Relaxed structures: R-3m CdCN2(01-12) on F-43m GaP(100)

3 cells of CdCN2(01-12) on 4 of GaP(100), with [01-1-1] along [001]; the film is strained by +3.1% and +2.5% in the plane and −3.0% along its normal. The learned potential PET-MAD placed the film on the substrate, for up to three pairs of terminations. DFT then relaxed up to 6 Å on each side of the interface, with the rest of the substrate held and the rest of the film rigid, and the same atoms of each slab alone.

The interface (21 C, 21 Cd, 28 Ga, 42 N and 28 P atoms), relaxed in r2SCAN+rVV10:
140
Lattice="3.8427 3.8427 0 -7.6854 7.6854 0 0 0 50.4" pbc="T T F"
Ga 1.922 1.923 7.157
Ga -1.921 5.766 7.157
P -1.916 3.591 7.287
P 1.925 4.096 7.287
P -5.759 7.434 7.287
P -1.918 7.939 7.287
Ga -3.838 3.842 8.734
Ga 0.003 3.841 8.735
Ga -7.681 7.685 8.734
Ga -3.84 7.684 8.735
P 0.007 1.92 10.119
P -3.836 5.762 10.119
P -0.002 5.763 10.118
P -3.845 9.605 10.118
Ga -1.92 1.922 11.466
Ga -5.763 5.765 11.466
Ga -1.917 5.763 11.474
Ga -5.759 9.606 11.474
P -1.921 3.843 12.827
P 1.921 3.843 12.827
P -5.764 7.685 12.827
P -1.921 7.685 12.827
Ga 0 0 14.186
Ga -3.843 3.843 14.186
Ga 0 3.843 14.186
Ga -3.843 7.685 14.186
P 0 1.921 15.544
P -3.843 5.764 15.544
P 0 5.764 15.544
P -3.843 9.607 15.544
Ga -1.921 1.921 16.903
Ga 1.921 1.921 16.903
Ga -5.764 5.764 16.903
Ga -1.921 5.764 16.903
P -1.921 3.843 18.262
P 1.921 3.843 18.262
P -5.764 7.685 18.262
P -1.921 7.685 18.262
Ga 0.007 3.811 19.617
Ga -3.844 7.719 19.607
Ga 0 7.684 19.609
Ga -0.005 0.013 19.657
P 0.006 5.738 20.937
P -3.84 5.79 20.916
P -3.874 9.607 21.016
P 0.015 1.937 21.054
Ga -5.74 5.745 22.287
Ga -1.921 5.78 22.269
Ga 1.876 5.744 22.354
Ga 1.933 1.951 22.485
P -1.535 7.691 23.618
P -2.169 3.885 23.741
P -5.835 7.576 23.832
P 2.153 3.926 23.85
Ga -3.635 7.461 24.28
Ga -0.02 3.971 24.379
N -3.391 6.816 26.212
N -0.386 4.241 26.343
Cd -3.12 4.419 26.309
Cd -5.807 7.052 26.566
N -5.929 9.41 26.602
C 0.368 5.133 26.726
C -2.502 7.57 26.67
Cd -0.468 1.817 26.829
C -5.074 10.223 26.858
N 1.114 6.049 27.05
N -1.643 8.348 27.028
N -4.182 11.045 27.14
N -2.88 4.691 28.812
N -5.452 7.117 28.942
N -0.374 2.075 29.135
C -2.062 5.479 29.279
Cd -1.405 8.65 29.346
Cd 1.129 6.176 29.397
C -4.641 7.946 29.36
Cd -3.984 11.181 29.416
C 0.464 2.916 29.455
N -1.238 6.274 29.747
N 1.304 3.755 29.777
N -3.83 8.775 29.773
N 1.267 6.28 31.668
N -1.294 8.842 31.668
N -3.856 11.404 31.668
C -1.72 3.213 32.099
Cd 1.485 3.856 32.099
C -4.281 5.775 32.099
Cd -1.077 6.417 32.099
C -6.843 8.337 32.099
Cd -3.639 8.979 32.099
N -0.866 3.991 32.531
N -3.428 6.553 32.531
N -5.989 9.114 32.531
N 1.686 4.136 34.404
N -0.876 6.698 34.404
N -3.438 9.26 34.404
Cd -0.659 4.274 34.836
C 2.542 4.912 34.836
Cd -3.221 6.836 34.836
C -0.02 7.474 34.836
Cd -5.783 9.397 34.836
C -2.582 10.036 34.836
N -0.447 1.847 35.267
N -3.009 4.409 35.267
N -5.571 6.971 35.267
N -0.458 4.555 37.141
N -3.02 7.117 37.141
N -5.581 9.678 37.141
Cd -0.241 2.13 37.572
Cd -2.803 4.692 37.572
C 0.398 5.33 37.573
Cd -5.364 7.254 37.572
C -2.164 7.892 37.573
C -4.726 10.454 37.573
N 1.252 6.108 38.004
N -1.31 8.67 38.004
N -3.872 11.232 38.004
N -0.077 2.265 39.913
N -2.638 4.827 39.913
N -5.2 7.388 39.913
C 0.763 3.099 40.248
C -1.798 5.661 40.248
C -4.36 8.223 40.248
Cd -2.437 2.462 40.33
Cd -4.998 5.023 40.33
Cd -7.56 7.585 40.33
N 1.601 3.932 40.577
N -0.961 6.494 40.577
N -3.523 9.056 40.577
N -2.364 2.533 42.745
N -4.926 5.095 42.745
N -7.488 7.657 42.745
Cd 1.652 3.988 42.922
Cd -0.91 6.55 42.922
Cd -3.471 9.112 42.922
C -1.501 3.397 43.001
C -4.063 5.959 43.001
C -6.625 8.521 43.001
N -0.655 4.245 43.222
N -3.217 6.807 43.222
N -5.778 9.369 43.222

The strained slab of R-3m CdCN2(01-12) alone (21 C, 21 Cd and 42 N atoms), relaxed in r2SCAN+rVV10:
84
Lattice="3.8427 3.8427 0 -7.6854 7.6854 0 0 0 30.24" pbc="T T F"
N -0.661 4.309 6.731
N -3.223 6.871 6.731
N -5.785 9.432 6.731
C 0.186 5.155 6.964
C -2.376 7.717 6.964
C -4.938 10.279 6.964
Cd -0.4 2.007 7.051
Cd -2.962 4.569 7.051
Cd -5.524 7.131 7.051
N 1.048 6.017 7.231
N -1.513 8.579 7.231
N -4.075 11.141 7.231
N -0.343 2.067 9.365
N -2.904 4.629 9.365
N -5.466 7.191 9.365
Cd 1.133 6.1 9.638
Cd -1.429 8.662 9.638
Cd -3.991 11.223 9.638
C 0.494 2.901 9.702
C -2.068 5.463 9.702
C -4.629 8.025 9.702
N 1.334 3.736 10.037
N -1.228 6.298 10.037
N -3.79 8.86 10.037
N 1.276 6.287 11.95
N -1.286 8.849 11.95
N -3.848 11.411 11.95
C -1.711 3.22 12.382
Cd 1.493 3.863 12.382
C -4.273 5.782 12.382
Cd -1.069 6.425 12.382
C -6.835 8.344 12.382
Cd -3.631 8.986 12.382
N -0.857 3.998 12.813
N -3.419 6.56 12.813
N -5.981 9.122 12.813
N 1.694 4.144 14.687
N -0.868 6.706 14.687
N -3.429 9.267 14.687
Cd -0.65 4.281 15.119
C 2.55 4.92 15.119
Cd -3.212 6.843 15.119
C -0.012 7.481 15.119
Cd -5.774 9.405 15.119
C -2.574 10.043 15.119
N -0.439 1.855 15.55
N -3.001 4.417 15.55
N -5.562 6.978 15.55
N -0.449 4.562 17.424
N -3.011 7.124 17.424
N -5.573 9.686 17.424
Cd -0.232 2.138 17.855
Cd -2.794 4.699 17.855
C 0.407 5.338 17.856
Cd -5.356 7.261 17.855
C -2.155 7.9 17.856
C -4.717 10.462 17.856
N 1.26 6.116 18.287
N -1.301 8.678 18.287
N -3.863 11.239 18.287
N -0.068 2.272 20.196
N -2.63 4.834 20.196
N -5.192 7.396 20.196
C 0.772 3.107 20.531
C -1.79 5.668 20.531
C -4.352 8.23 20.531
Cd -2.428 2.469 20.613
Cd -4.99 5.031 20.613
Cd -7.552 7.593 20.613
N 1.61 3.94 20.86
N -0.952 6.502 20.86
N -3.514 9.063 20.86
N -2.355 2.541 23.028
N -4.917 5.102 23.028
N -7.479 7.664 23.028
Cd 1.661 3.996 23.205
Cd -0.901 6.558 23.205
Cd -3.463 9.119 23.205
C -1.493 3.405 23.284
C -4.055 5.966 23.284
C -6.616 8.528 23.284
N -0.646 4.253 23.505
N -3.208 6.814 23.505
N -5.77 9.376 23.505

The interface (21 C, 21 Cd, 28 Ga, 42 N and 28 P atoms), relaxed in r2SCAN+rVV10:
140
Lattice="3.8427 3.8427 0 -7.6854 7.6854 0 0 0 51.2" pbc="T T F"
P -1.919 3.831 6.621
P -5.761 7.674 6.621
Ga -3.376 3.841 8.314
Ga -0.467 3.842 8.318
Ga -7.219 7.684 8.314
Ga -4.31 7.685 8.318
P 0.002 1.92 9.596
P -3.841 5.763 9.596
P 0 5.765 9.596
P -3.843 9.608 9.596
Ga 1.923 1.947 10.976
Ga 1.922 5.737 10.974
Ga -1.92 5.79 10.976
Ga -1.92 9.58 10.974
P -1.922 3.842 12.318
P 1.921 3.842 12.345
P -5.765 7.684 12.318
P -1.922 7.685 12.345
Ga 0 0 13.684
Ga -3.843 3.843 13.684
Ga 0 3.843 13.684
Ga -3.843 7.685 13.684
P 0 1.921 15.043
P -3.843 5.764 15.043
P 0 5.764 15.043
P -3.843 9.607 15.043
Ga -1.921 1.921 16.401
Ga 1.921 1.921 16.401
Ga -5.764 5.764 16.401
Ga -1.921 5.764 16.401
P -1.921 3.843 17.76
P 1.921 3.843 17.76
P -5.764 7.685 17.76
P -1.921 7.685 17.76
Ga 0 0 19.119
Ga -3.843 3.843 19.119
Ga 0 3.843 19.119
Ga -3.843 7.685 19.119
P 0.058 1.931 20.477
P -3.931 5.751 20.473
P 0.012 5.758 20.471
P -3.834 9.617 20.494
Ga -1.984 5.685 21.742
Ga -1.863 1.987 21.8
Ga 1.973 1.977 21.883
Ga -1.985 9.593 21.938
P -1.939 7.535 23.131
P -1.887 3.85 23.211
P 1.924 3.953 23.241
P -5.709 7.759 23.323
Ga 0.001 0.74 24.354
Ga -3.753 6.952 24.478
Ga -0.002 7.218 24.51
Ga -0.003 4.59 24.567
P -4.633 5.255 25.666
P -0.004 2.548 25.931
N 1.432 2.252 26.886
C 2.114 3.128 27.498
N -1.506 5.16 27.835
N -4.041 7.862 27.821
Cd -1.582 2.886 27.85
Cd -3.79 5.473 28.008
Cd -6.272 7.853 28.039
N 2.798 3.889 28.122
C -0.667 5.97 28.138
C -3.232 8.692 28.165
N 0.176 6.824 28.466
N -2.374 9.517 28.522
N -1.06 2.841 30.144
N -6.345 8.191 30.322
N -3.684 5.511 30.367
C -0.269 3.672 30.599
Cd 2.855 4.389 30.648
Cd 0.329 6.982 30.71
C -5.495 8.982 30.719
Cd -2.213 9.543 30.742
C -2.86 6.335 30.751
N 0.51 4.508 31.057
N -2.031 7.164 31.132
N -4.631 9.766 31.114
N 3.033 4.599 32.99
N 0.471 7.161 32.99
N -2.091 9.723 32.99
C 0.046 1.533 33.421
C -2.516 4.094 33.421
Cd 0.688 4.737 33.421
C -5.077 6.656 33.421
Cd -1.874 7.299 33.421
Cd -4.435 9.861 33.421
N 0.9 2.31 33.852
N -1.662 4.872 33.852
N -4.224 7.434 33.852
N 0.89 5.018 35.726
N -1.672 7.58 35.726
N -4.234 10.141 35.726
Cd 1.107 2.593 36.158
Cd -1.455 5.155 36.158
C 1.745 5.794 36.158
Cd -4.017 7.717 36.158
C -0.817 8.355 36.158
C -3.378 10.917 36.158
N -1.244 2.729 36.589
N -3.805 5.291 36.589
N -6.367 7.852 36.589
N 1.308 2.874 38.463
N -1.254 5.436 38.463
N -3.816 7.998 38.463
Cd -1.037 3.012 38.894
C 2.164 3.65 38.895
Cd -3.599 5.573 38.894
C -0.398 6.212 38.895
Cd -6.161 8.135 38.894
C -2.96 8.774 38.895
N 3.017 4.428 39.326
N 0.456 6.99 39.326
N -2.106 9.552 39.326
N -0.873 3.146 41.235
N -3.435 5.708 41.235
N -5.997 8.27 41.235
C -0.033 3.981 41.57
C -2.595 6.542 41.57
C -5.157 9.104 41.57
Cd -0.671 0.781 41.652
Cd -3.233 3.343 41.652
Cd -5.795 5.905 41.652
N 0.805 4.814 41.899
N -1.757 7.375 41.899
N -4.319 9.937 41.899
N -0.598 0.853 44.067
N -3.16 3.414 44.067
N -5.722 5.976 44.067
Cd 0.856 4.87 44.244
Cd -1.706 7.431 44.244
Cd -4.268 9.993 44.244
C 0.264 1.717 44.323
C -2.298 4.279 44.323
C -4.859 6.841 44.323
N 1.111 2.565 44.544
N -1.451 5.127 44.544
N -4.013 7.688 44.544
